Relaxed surfaces of Hf2Cu3Ni4 (C2/m)

Miller indices refer to the conventional cell with roughly a = 4.8 Å, b = 8.2 Å, c = 6.2 Å, beta = 105.7°. A slab's termination, or an adsorbate's site, needn't be the most stable one. Unless it was free, the lattice is the bulk crystal's, which may come from another functional.

A (001) slab (9 Cu, 6 Hf and 12 Ni atoms), relaxed in r2SCAN with the first 13 atoms held:
27
Lattice="4.6518 0 0 2.3259 4.1168 0 0 0 31.4426" pbc="T T F"
Hf 0.422 0 11.823
Cu 2.779 0 13.56
Cu 1.616 2.058 13.56
Cu 3.942 2.058 13.56
Hf 0.483 0 15.297
Ni 2.773 1.344 15.668
Ni 5.099 2.773 15.668
Ni 0.911 1.344 17.511
Ni 3.237 2.773 17.511
Hf 3.201 0 17.883
Cu 0.906 0 19.62
Cu 2.069 2.058 19.62
Cu 4.394 2.058 19.62
Cu 0.001 0 7.541
Cu 1.168 2.057 7.555
Cu 3.494 2.06 7.555
Hf 2.344 0 9.221
Ni 4.637 1.347 9.618
Ni 2.312 2.77 9.618
Ni 2.78 1.339 11.448
Ni 5.106 2.777 11.448
Hf 3.251 0 21.387
Ni 0.905 1.312 21.73
Ni 3.231 2.805 21.73
Ni 3.566 1.311 23.529
Ni 5.892 2.806 23.529
Hf 1.206 0 23.875

A (20-1) slab (30 Cu, 20 Hf and 40 Ni atoms), relaxed in r2SCAN:
90
Lattice="8.2336 0 0 0 12.1537 0 0 0 26.5972" pbc="T T F"
Cu 1.767 11.909 7.476
Cu 6.466 11.909 7.476
Cu 4.117 11.871 8.44
Cu 0 5.786 8.645
Ni 2.83 9.797 8.715
Ni 5.403 9.797 8.715
Hf 0 10.094 8.727
Ni 1.256 3.647 8.809
Ni 6.978 3.647 8.809
Hf 4.117 3.905 8.756
Hf 0 1.416 8.857
Ni 2.804 1.769 8.854
Ni 5.429 1.769 8.854
Hf 4.117 7.606 8.895
Ni 1.291 7.906 8.952
Ni 6.943 7.906 8.952
Cu 2.146 5.747 9.607
Cu 6.087 5.747 9.607
Cu 2.091 11.825 9.78
Cu 6.143 11.825 9.78
Ni 2.808 3.585 10.874
Ni 5.426 3.585 10.874
Ni 1.321 9.663 10.883
Ni 6.912 9.663 10.883
Hf 4.117 10.042 10.944
Hf 0 3.975 10.96
Cu 4.117 5.686 10.951
Cu 0 11.765 10.978
Hf 4.117 1.354 11.067
Ni 1.329 1.725 11.095
Ni 6.905 1.725 11.095
Hf 0 7.41 11.083
Ni 2.798 7.794 11.087
Ni 5.436 7.794 11.087
Cu 2.046 5.633 12.089
Cu 6.187 5.633 12.089
Cu 2.06 11.71 12.128
Cu 6.174 11.71 12.128
Ni 1.359 3.465 13.182
Ni 6.875 3.465 13.182
Hf 4.117 3.826 13.239
Ni 2.774 9.529 13.179
Ni 5.46 9.529 13.179
Hf 0 9.877 13.241
Cu 0 5.557 13.299
Cu 4.117 11.634 13.299
Hf 0 1.237 13.356
Ni 2.774 1.585 13.418
Ni 5.46 1.585 13.418
Hf 4.117 7.288 13.358
Ni 1.359 7.649 13.415
Ni 6.875 7.649 13.415
Cu 2.046 5.481 14.508
Cu 6.187 5.481 14.508
Cu 2.06 11.557 14.47
Cu 6.174 11.557 14.47
Ni 2.798 3.32 15.511
Ni 5.436 3.32 15.511
Hf 0 3.704 15.515
Ni 1.329 9.389 15.502
Ni 6.905 9.389 15.502
Hf 4.117 9.76 15.531
Cu 4.117 5.428 15.646
Hf 0 7.139 15.637
Cu 0 11.502 15.62
Hf 4.117 1.072 15.654
Ni 1.321 1.45 15.714
Ni 6.912 1.45 15.714
Ni 2.808 7.529 15.724
Ni 5.426 7.529 15.724
Cu 2.091 11.442 16.817
Cu 6.143 11.442 16.817
Cu 2.146 5.366 16.99
Cu 6.087 5.366 16.99
Ni 1.291 3.208 17.645
Ni 6.943 3.208 17.645
Hf 4.117 3.508 17.702
Ni 2.804 9.345 17.743
Ni 5.429 9.345 17.743
Hf 0 9.698 17.74
Hf 4.117 7.208 17.841
Ni 1.256 7.467 17.788
Ni 6.978 7.467 17.788
Hf 0 1.019 17.87
Ni 2.83 1.317 17.882
Ni 5.403 1.317 17.882
Cu 0 5.328 17.953
Cu 4.117 11.396 18.158
Cu 1.767 11.359 19.121
Cu 6.466 11.359 19.121

A (100) slab (30 Cu, 20 Hf and 40 Ni atoms), relaxed in r2SCAN:
90
Lattice="6.3429 0 0 0 16.4673 0 0 0 26.1109" pbc="T T F"
Cu 0.213 16.456 7.575
Hf 1.769 4.155 8.267
Hf 1.759 12.314 8.295
Ni 1.99 7.021 8.434
Ni 1.981 9.474 8.435
Ni 2.026 1.293 8.453
Cu 6.032 2.086 8.46
Cu 6.043 6.404 8.526
Cu 6.02 14.372 8.49
Ni 2.016 15.144 8.453
Cu 6.035 10.089 8.552
Ni 3.708 2.84 9.15
Ni 3.693 5.494 9.165
Ni 3.688 10.985 9.205
Ni 3.702 13.62 9.19
Hf 4.102 16.451 9.21
Hf 4.045 8.251 9.342
Cu 5.692 4.185 9.561
Cu 5.689 12.285 9.599
Ni 1.327 2.841 10.329
Ni 1.337 5.452 10.344
Hf 0.945 16.452 10.302
Hf 0.949 8.248 10.382
Ni 1.335 11.026 10.381
Ni 1.325 13.62 10.366
Cu 5.366 2.089 10.755
Cu 5.359 6.193 10.805
Cu 5.359 10.298 10.846
Cu 5.364 14.356 10.798
Ni 2.984 1.336 11.216
Ni 2.98 6.902 11.337
Ni 2.986 15.116 11.257
Hf 3.322 4.132 11.386
Ni 2.983 9.583 11.376
Hf 3.316 12.336 11.444
Cu 4.971 16.457 11.887
Cu 4.977 8.244 11.989
Ni 0.629 1.341 12.529
Hf 0.268 4.127 12.475
Ni 0.639 6.891 12.597
Ni 0.645 9.592 12.629
Hf 0.273 12.342 12.554
Ni 0.635 15.111 12.561
Cu 4.611 2.046 13.001
Cu 4.626 6.175 13.055
Cu 4.641 10.304 13.11
Cu 4.626 14.409 13.055
Ni 2.263 2.758 13.482
Ni 2.269 5.46 13.514
Hf 2.636 0.008 13.556
Hf 2.641 8.224 13.636
Ni 2.28 11.009 13.582
Ni 2.273 13.707 13.55
Cu 4.275 4.106 14.122
Cu 4.281 12.361 14.224
Hf 5.935 0.014 14.667
Ni 6.268 2.767 14.735
Hf 5.929 8.218 14.725
Ni 6.272 5.449 14.774
Ni 6.267 11.014 14.895
Ni 6.265 13.702 14.854
Cu 3.892 2.053 15.265
Cu 3.892 6.158 15.306
Cu 3.887 14.462 15.313
Cu 3.885 10.261 15.356
Ni 1.573 1.325 15.73
Hf 1.959 4.102 15.729
Ni 1.584 15.198 15.745
Ni 1.572 6.898 15.767
Ni 1.581 9.51 15.781
Hf 1.964 12.366 15.808
Cu 3.563 0.065 16.512
Cu 3.559 8.165 16.55
Hf 5.207 4.1 16.769
Ni 5.564 1.365 16.906
Ni 5.559 6.857 16.946
Hf 5.149 12.367 16.901
Ni 5.55 15.197 16.921
Ni 5.544 9.511 16.961
Cu 3.217 2.262 17.558
Cu 3.209 5.946 17.584
Cu 3.231 14.446 17.621
Ni 0.928 2.877 17.676
Ni 0.919 5.329 17.677
Cu 3.219 10.264 17.651
Ni 0.882 11.058 17.658
Ni 0.892 13.673 17.658
Hf 1.149 0.037 17.816
Hf 1.14 8.195 17.844
Cu 2.695 12.362 18.535

A (110) slab (9 Cu, 6 Hf and 12 Ni atoms), relaxed in r2SCAN with the first 9 atoms held:
27
Lattice="4.7284 0 0 0.9214 6.2756 0 0 0 25.6462" pbc="T T F"
Ni 3.613 0.813 11.411
Hf 2.233 3.026 11.707
Cu 4.582 4.697 12.185
Hf 1.281 0.092 12.662
Ni 4.629 2.305 12.958
Ni 3.713 0.104 14.045
Cu 1.073 4.171 14.14
Cu 3.438 4.171 14.14
Ni 2.241 1.962 14.235
Ni 0.974 1.822 7.824
Hf 4.501 4.075 7.997
Cu 2.116 5.729 8.078
Hf 3.513 1.111 8.833
Ni 2.212 3.394 9.02
Ni 1.264 1.13 10.19
Cu 1.001 5.24 10.181
Cu 3.352 5.23 10.2
Ni 4.54 3.024 10.307
Ni 2.265 6.052 15.305
Hf 4.666 1.993 15.604
Cu 2.284 3.616 16.114
Hf 4.658 5.315 16.518
Ni 2.341 1.251 16.964
Ni 2.325 5.361 17.744
Ni 4.744 1.022 17.859
Cu 3.52 3.14 18.069
Cu 1.108 3.201 18.101
